Relaxed point defects in Ti6Co7Al16 (Fm-3m)

Each is one defect in a periodic cell, named by the atoms that it adds and removes. Nearby atoms may have rearranged, and its site needn't be the most stable one. Unless it was free, the lattice is the bulk crystal's, which may come from another functional.

One interstitial H atom (Al32Co14HTi12, net moment 7.4 μB), relaxed in r2SCAN with the lattice free:
59
Lattice="-5.8475 0 5.8475 5.8475 0 5.8475 0 11.6901 0" pbc="T T T"
Ti 0.017 0.015 2.149
Co 0.017 2.97 2.933
Co 0.017 8.75 2.933
Ti 0.017 5.86 3.492
Al -1.883 3.964 3.927
Al 1.916 3.964 3.927
Al -1.883 7.757 3.927
Al 1.916 7.757 3.927
Al -1.382 1.382 4.427
Al 1.416 1.382 4.427
Al -1.382 10.339 4.427
Al 1.416 10.339 4.427
Ti -3.661 0.015 5.826
Co 0.017 0.015 5.826
Ti 3.694 0.015 5.826
Co -2.877 2.97 5.826
Co 2.91 2.97 5.826
Ti 0.017 3.497 5.826
Ti -2.318 5.86 5.826
Ti 2.351 5.86 5.826
Ti 0.017 8.224 5.826
Co -2.877 8.75 5.826
Co 2.91 8.75 5.826
Al -1.382 1.382 7.225
Al 1.416 1.382 7.225
Al -4.452 4.449 7.205
Al 4.485 4.449 7.205
Al -4.452 7.272 7.205
Al 4.485 7.272 7.205
Al -1.382 10.339 7.225
Al 1.416 10.339 7.225
Al -3.944 1.901 7.713
Al 3.978 1.901 7.713
Al -1.883 3.964 7.726
Al 1.916 3.964 7.726
Al -1.883 7.757 7.726
Al 1.916 7.757 7.726
Al -3.944 9.82 7.713
Al 3.978 9.82 7.713
Ti 0.017 5.86 8.161
Co 0.017 2.97 8.72
Co 0.017 8.75 8.72
Co -2.907 0.015 8.75
Co 2.94 0.015 8.75
Co -2.907 5.86 8.75
Co 2.94 5.86 8.75
Ti 0.017 0.015 9.504
Al -1.87 1.901 9.787
Al 1.903 1.901 9.787
Al -1.87 9.82 9.787
Al 1.903 9.82 9.787
Al -1.362 4.449 10.295
Al 1.395 4.449 10.295
Al -1.362 7.272 10.295
Al 1.395 7.272 10.295
H 0.017 0.015 11.674
Ti 0.017 2.144 11.674
Co 0.017 5.86 11.674
Ti 0.017 9.576 11.674
